Relaxed structures: P4/mmm CoPt(001) on Fm-3m Pt(100)

1 cell of CoPt(001) on 1 of Pt(100), with [010] along [011]; the film is strained by +4.2% and +4.2% in the plane and −4.6% along its normal. The learned potential PET-MAD placed the film on the substrate, for up to three pairs of terminations. DFT then relaxed up to 6 Å on each side of the interface, with the rest of the substrate held and the rest of the film rigid, and the same atoms of each slab alone.

The strained slab of P4/mmm CoPt(001) alone (4 Co and 4 Pt atoms), relaxed in r2SCAN+rVV10:
8
Lattice="2.7828 0 0 0 2.7828 0 0 0 25.6" pbc="T T F"
Co 1.399 1.375 6.655
Pt 0.008 2.766 8.367
Co 1.399 1.375 10.127
Pt 0.008 2.766 11.915
Co 1.399 1.375 13.685
Pt 0.008 2.766 15.456
Co 1.399 1.375 17.227
Pt 0.008 2.766 18.998

The interface (4 Co and 10 Pt atoms), relaxed in r2SCAN+rVV10:
14
Lattice="2.7828 0 0 0 2.7828 0 0 0 38.4" pbc="T T F"
Pt 1.392 1.393 7.137
Pt 0 0 9.049
Pt 1.39 1.391 11.01
Pt 0.006 0.001 12.964
Pt 1.405 1.393 14.923
Pt 0.021 0.003 16.893
Pt 1.416 1.395 18.906
Co 0.025 0.003 20.626
Pt 1.418 1.395 22.405
Co 0.028 0.003 24.165
Pt 1.419 1.395 25.936
Co 0.028 0.003 27.707
Pt 1.419 1.395 29.478
Co 0.028 0.003 31.249

The strained slab of P4/mmm CoPt(001) alone (4 Co and 4 Pt atoms), relaxed in r2SCAN+rVV10:
8
Lattice="2.7828 0 0 0 2.7828 0 0 0 25.6" pbc="T T F"
Pt 1.429 1.397 6.65
Co 0.037 0.006 8.315
Pt 1.429 1.397 10.179
Co 0.037 0.005 11.915
Pt 1.428 1.397 13.685
Co 0.037 0.005 15.456
Pt 1.428 1.397 17.227
Co 0.037 0.005 18.998
